Relaxed structures from a DFT study of rutile TiO2; (110) film strained 50% of the way to the lattice of SnO2

They can include metastable forms, forms that only their symmetry keeps from distorting, and reference structures, such as a clean host or a free molecule. Many lattices were held, and may come from another functional. Learned potentials proposed many of the starting structures, and made any amorphous part.

A crystal, started in the rutile structure (TiO2), relaxed in PBEsol while clamped as a (110) film:
{"group": "Ima2", "cell": {"a": 6.4, "b": 6.62, "c": 12.301}, "sites": [["O", "4b", 0.25, 0.0481, 0.884], ["O", "4b", 0.25, 0.052, 0.1305], ["O", "4b", 0.25, 0.0524, 0.6341], ["O", "4b", 0.25, 0.0556, 0.3807], ["O", "8c", 0.0538, 0.7462, 0.0074], ["O", "8c", 0.0539, 0.7484, 0.7573], ["Ti", "4b", 0.25, 0.2418, 0.2376], ["Ti", "4b", 0.25, 0.2443, 0.9876], ["Ti", "4b", 0.25, 0.7402, 0.119], ["Ti", "4b", 0.25, 0.7468, 0.869]]}

A crystal, started in the rutile structure (TiO2), relaxed in r2SCAN+rVV10 while clamped as a (110) film:
{"group": "Ima2", "cell": {"a": 6.372, "b": 6.598, "c": 12.303}, "sites": [["O", "4b", 0.25, 0.0486, 0.8816], ["O", "4b", 0.25, 0.0527, 0.6338], ["O", "4b", 0.25, 0.0563, 0.127], ["O", "4b", 0.25, 0.0579, 0.3779], ["O", "8c", 0.0549, 0.7443, 0.0049], ["O", "8c", 0.0552, 0.7467, 0.755], ["Ti", "4b", 0.25, 0.2302, 0.9916], ["Ti", "4b", 0.25, 0.2358, 0.2421], ["Ti", "4b", 0.25, 0.7284, 0.1241], ["Ti", "4b", 0.25, 0.7374, 0.874]]}

A crystal, started in the rutile structure (TiO2), relaxed in LDA while clamped as a (110) film:
{"group": "Ima2", "cell": {"a": 6.327, "b": 6.559, "c": 12.222}, "sites": [["O", "4b", 0.25, 0.0482, 0.8841], ["O", "4b", 0.25, 0.0503, 0.1296], ["O", "4b", 0.25, 0.055, 0.6324], ["O", "4b", 0.25, 0.0561, 0.3788], ["O", "8c", 0.0543, 0.7449, 0.0064], ["O", "8c", 0.0545, 0.7498, 0.2563], ["Ti", "4b", 0.25, 0.2359, 0.2391], ["Ti", "4b", 0.25, 0.2475, 0.9891], ["Ti", "4b", 0.25, 0.7361, 0.1217], ["Ti", "4b", 0.25, 0.7476, 0.3717]]}
